Relaxed structures from a DFT study of CH2CCH2 adsorbed on Ru(10-11)

They can include metastable forms and reference structures, such as a clean host or a free molecule. Learned potentials proposed many of the starting structures, and made any amorphous part.

A slab (C3H4Ru56), relaxed in rev-vdW-DF2 with the first 28 atoms held:
63
Lattice="9.7555 0 0 -4.8777 9.4871 0 0 0 22.5" pbc="T T F"
Ru 3.493 0 6
Ru 8.371 1.355 6
Ru 3.493 2.711 6
Ru -1.385 4.066 6
Ru 3.493 5.421 6
Ru -1.385 6.777 6
Ru 3.493 8.132 6
Ru 0.866 0 6.343
Ru 5.743 1.355 6.343
Ru 0.866 2.711 6.343
Ru 5.744 4.066 6.343
Ru 0.866 5.421 6.343
Ru 5.744 6.777 6.343
Ru 0.866 8.132 6.343
Ru 7.241 0 8.058
Ru 2.363 1.355 8.058
Ru 7.241 2.711 8.058
Ru 2.363 4.066 8.058
Ru -2.515 5.421 8.058
Ru 2.363 6.777 8.058
Ru -2.515 8.132 8.058
Ru 4.614 0 8.401
Ru -0.264 1.355 8.401
Ru 4.614 2.711 8.401
Ru -0.264 4.066 8.401
Ru 4.614 5.421 8.401
Ru -0.264 6.777 8.401
Ru 4.614 8.132 8.401
Ru 1.224 0.008 10.14
Ru 1.226 2.718 10.14
Ru 6.114 1.36 10.156
Ru 6.103 4.077 10.165
Ru 1.21 5.423 10.152
Ru 6.094 6.789 10.15
Ru 1.222 8.137 10.157
Ru 3.505 1.354 10.49
Ru -1.402 2.726 10.473
Ru 3.491 4.063 10.487
Ru -1.414 5.425 10.507
Ru 3.468 6.784 10.49
Ru -1.386 8.149 10.502
Ru 3.481 9.47 10.46
Ru 0.126 1.359 12.135
Ru 0.122 4.06 12.148
Ru 4.992 5.463 12.142
Ru 5.002 8.146 12.147
Ru 5 2.764 12.169
Ru 0.131 6.761 12.152
Ru 0.095 9.481 12.199
Ru 2.314 0.01 12.42
Ru 7.309 1.335 12.444
Ru 2.32 2.718 12.413
Ru 2.33 5.405 12.422
Ru -2.545 6.808 12.425
Ru 2.369 8.084 12.429
Ru 7.234 4.127 12.463
C 5.943 1.456 13.93
C 5.624 2.835 14.211
C 5.226 0.276 14.332
H 6.512 3.494 14.424
H 0.949 8.918 14.698
H 4.295 0.409 14.907
H 4.811 3.094 14.907

A slab (C3H4Ru56), relaxed in rev-vdW-DF2 with the first 28 atoms held:
63
Lattice="9.7555 0 0 -4.8777 9.4871 0 0 0 22.5" pbc="T T F"
Ru 3.493 0 6
Ru 8.371 1.355 6
Ru 3.493 2.711 6
Ru -1.385 4.066 6
Ru 3.493 5.421 6
Ru -1.385 6.777 6
Ru 3.493 8.132 6
Ru 0.866 0 6.343
Ru 5.743 1.355 6.343
Ru 0.866 2.711 6.343
Ru 5.744 4.066 6.343
Ru 0.866 5.421 6.343
Ru 5.744 6.777 6.343
Ru 0.866 8.132 6.343
Ru 7.241 0 8.058
Ru 2.363 1.355 8.058
Ru 7.241 2.711 8.058
Ru 2.363 4.066 8.058
Ru -2.515 5.421 8.058
Ru 2.363 6.777 8.058
Ru -2.515 8.132 8.058
Ru 4.614 0 8.401
Ru -0.264 1.355 8.401
Ru 4.614 2.711 8.401
Ru -0.264 4.066 8.401
Ru 4.614 5.421 8.401
Ru -0.264 6.777 8.401
Ru 4.614 8.132 8.401
Ru 6.114 1.376 10.116
Ru 1.232 5.421 10.143
Ru 1.227 0.003 10.151
Ru 1.212 2.713 10.151
Ru 6.097 4.076 10.151
Ru 6.104 6.787 10.154
Ru 1.223 8.145 10.16
Ru 8.34 0.009 10.482
Ru 3.48 1.346 10.496
Ru 8.352 2.718 10.488
Ru 3.474 4.066 10.493
Ru -1.392 5.443 10.494
Ru 3.471 6.776 10.482
Ru -1.4 8.128 10.487
Ru 0.12 1.363 12.146
Ru 5.015 2.726 12.149
Ru 0.131 4.06 12.136
Ru 5.036 5.433 12.14
Ru 4.985 8.137 12.136
Ru 4.987 0.007 12.184
Ru 0.162 6.782 12.187
Ru 7.213 1.371 12.414
Ru 2.343 2.707 12.423
Ru 7.224 4.064 12.429
Ru 2.384 5.365 12.424
Ru 2.316 0.036 12.464
Ru -2.534 6.756 12.495
Ru 2.4 8.136 12.483
C -0.329 8.253 13.742
C -1.744 8.102 14.07
C 0.797 7.467 14.162
H 1.758 8.053 14.376
H -2.25 9.069 14.414
H -2.037 7.361 14.844
H 0.709 6.669 14.914

A slab (C3H4Ru56), relaxed in rev-vdW-DF2 with the first 28 atoms held:
63
Lattice="9.7555 0 0 -4.8777 9.4871 0 0 0 22.5" pbc="T T F"
Ru 3.493 0 6
Ru 8.371 1.355 6
Ru 3.493 2.711 6
Ru -1.385 4.066 6
Ru 3.493 5.421 6
Ru -1.385 6.777 6
Ru 3.493 8.132 6
Ru 0.866 0 6.343
Ru 5.743 1.355 6.343
Ru 0.866 2.711 6.343
Ru 5.744 4.066 6.343
Ru 0.866 5.421 6.343
Ru 5.744 6.777 6.343
Ru 0.866 8.132 6.343
Ru 7.241 0 8.058
Ru 2.363 1.355 8.058
Ru 7.241 2.711 8.058
Ru 2.363 4.066 8.058
Ru -2.515 5.421 8.058
Ru 2.363 6.777 8.058
Ru -2.515 8.132 8.058
Ru 4.614 0 8.401
Ru -0.264 1.355 8.401
Ru 4.614 2.711 8.401
Ru -0.264 4.066 8.401
Ru 4.614 5.421 8.401
Ru -0.264 6.777 8.401
Ru 4.614 8.132 8.401
Ru 1.216 -0.001 10.106
Ru 1.222 5.427 10.142
Ru 6.1 6.791 10.13
Ru 6.106 1.357 10.152
Ru 1.218 2.711 10.151
Ru 6.097 4.081 10.153
Ru 1.224 8.14 10.16
Ru 8.359 0.009 10.476
Ru 3.483 1.344 10.506
Ru 8.344 2.72 10.488
Ru 3.473 4.069 10.477
Ru -1.4 5.441 10.504
Ru 3.46 6.782 10.477
Ru -1.397 8.139 10.5
Ru 0.16 1.351 12.142
Ru 5.012 2.734 12.132
Ru 0.129 4.059 12.144
Ru 5 5.428 12.143
Ru 5.038 8.157 12.136
Ru 5.032 0.024 12.215
Ru 0.129 6.786 12.218
Ru 7.265 1.383 12.433
Ru 2.335 2.732 12.42
Ru 7.217 4.057 12.424
Ru 2.348 5.417 12.414
Ru 2.413 8.126 12.428
Ru 2.354 0.035 12.537
Ru -2.56 6.732 12.47
C -1.093 8.858 13.867
C -1.037 7.398 13.998
C 4.775 0.232 14.418
H -2.013 6.931 14.383
H 4.531 1.272 14.642
H -0.272 6.976 14.682
H 0.683 9.285 15.052

A slab (C3H4Ru56), relaxed in rev-vdW-DF2 with the first 28 atoms held:
63
Lattice="9.7555 0 0 -4.8777 9.4871 0 0 0 22.5" pbc="T T F"
Ru 3.493 0 6
Ru 8.371 1.355 6
Ru 3.493 2.711 6
Ru -1.385 4.066 6
Ru 3.493 5.421 6
Ru -1.385 6.777 6
Ru 3.493 8.132 6
Ru 0.866 0 6.343
Ru 5.743 1.355 6.343
Ru 0.866 2.711 6.343
Ru 5.744 4.066 6.343
Ru 0.866 5.421 6.343
Ru 5.744 6.777 6.343
Ru 0.866 8.132 6.343
Ru 7.241 0 8.058
Ru 2.363 1.355 8.058
Ru 7.241 2.711 8.058
Ru 2.363 4.066 8.058
Ru -2.515 5.421 8.058
Ru 2.363 6.777 8.058
Ru -2.515 8.132 8.058
Ru 4.614 0 8.401
Ru -0.264 1.355 8.401
Ru 4.614 2.711 8.401
Ru -0.264 4.066 8.401
Ru 4.614 5.421 8.401
Ru -0.264 6.777 8.401
Ru 4.614 8.132 8.401
Ru 1.226 0.007 10.144
Ru 1.21 2.717 10.144
Ru 6.107 1.37 10.158
Ru 6.096 4.077 10.158
Ru 1.225 5.427 10.151
Ru 6.088 6.789 10.151
Ru 1.227 8.129 10.172
Ru 3.491 1.371 10.482
Ru 8.348 2.724 10.48
Ru 3.491 4.057 10.511
Ru -1.411 5.419 10.488
Ru 3.472 6.773 10.493
Ru -1.396 8.13 10.476
Ru 3.467 9.477 10.482
Ru 0.116 1.355 12.137
Ru 0.131 4.062 12.144
Ru 0.122 6.748 12.145
Ru 4.993 8.138 12.15
Ru 0.097 9.482 12.133
Ru 4.998 2.734 12.213
Ru 4.997 5.455 12.154
Ru 2.324 0.007 12.412
Ru 2.321 2.706 12.415
Ru 7.239 4.129 12.417
Ru 2.332 5.404 12.433
Ru -2.534 6.801 12.42
Ru 7.255 1.41 12.453
Ru 2.39 8.129 12.521
C 5.897 0.169 13.928
C 6.082 1.567 14.226
H 5.123 2.185 14.201
C 1.633 8.497 14.522
H 0.966 7.664 14.772
H 6.684 1.903 15.086
H 2.425 8.659 15.27

A slab (C3H4Ru56), relaxed in rev-vdW-DF2 with the first 28 atoms held:
63
Lattice="9.7555 0 0 -4.8777 9.4871 0 0 0 22.5" pbc="T T F"
Ru 3.493 0 6
Ru 8.371 1.355 6
Ru 3.493 2.711 6
Ru -1.385 4.066 6
Ru 3.493 5.421 6
Ru -1.385 6.777 6
Ru 3.493 8.132 6
Ru 0.866 0 6.343
Ru 5.743 1.355 6.343
Ru 0.866 2.711 6.343
Ru 5.744 4.066 6.343
Ru 0.866 5.421 6.343
Ru 5.744 6.777 6.343
Ru 0.866 8.132 6.343
Ru 7.241 0 8.058
Ru 2.363 1.355 8.058
Ru 7.241 2.711 8.058
Ru 2.363 4.066 8.058
Ru -2.515 5.421 8.058
Ru 2.363 6.777 8.058
Ru -2.515 8.132 8.058
Ru 4.614 0 8.401
Ru -0.264 1.355 8.401
Ru 4.614 2.711 8.401
Ru -0.264 4.066 8.401
Ru 4.614 5.421 8.401
Ru -0.264 6.777 8.401
Ru 4.614 8.132 8.401
Ru 1.235 0.002 10.125
Ru 6.086 1.371 10.102
Ru 6.091 4.063 10.114
Ru 6.096 6.777 10.15
Ru 1.229 2.714 10.167
Ru 1.224 5.428 10.155
Ru 1.219 8.153 10.156
Ru 8.354 0.035 10.509
Ru 3.471 1.359 10.478
Ru 8.351 2.713 10.502
Ru 3.472 4.077 10.481
Ru -1.4 5.413 10.501
Ru 3.464 6.79 10.486
Ru -1.404 8.127 10.478
Ru 4.997 0.009 12.143
Ru 5.051 2.712 12.133
Ru 5.034 5.42 12.139
Ru 0.135 6.8 12.139
Ru 5.017 8.127 12.136
Ru 0.136 1.388 12.235
Ru 0.154 4.093 12.185
Ru 2.343 0.007 12.417
Ru 2.416 2.714 12.438
Ru 2.375 5.445 12.427
Ru -2.535 6.793 12.422
Ru 2.345 8.127 12.427
Ru 7.213 1.326 12.529
Ru 7.233 4.103 12.509
C -0.973 1.986 13.865
C -1.087 3.445 13.991
H -0.043 3.963 14.091
C 7.984 1.058 14.589
H 8.346 0.041 14.758
H -1.617 3.846 14.88
H 7.279 1.432 15.346
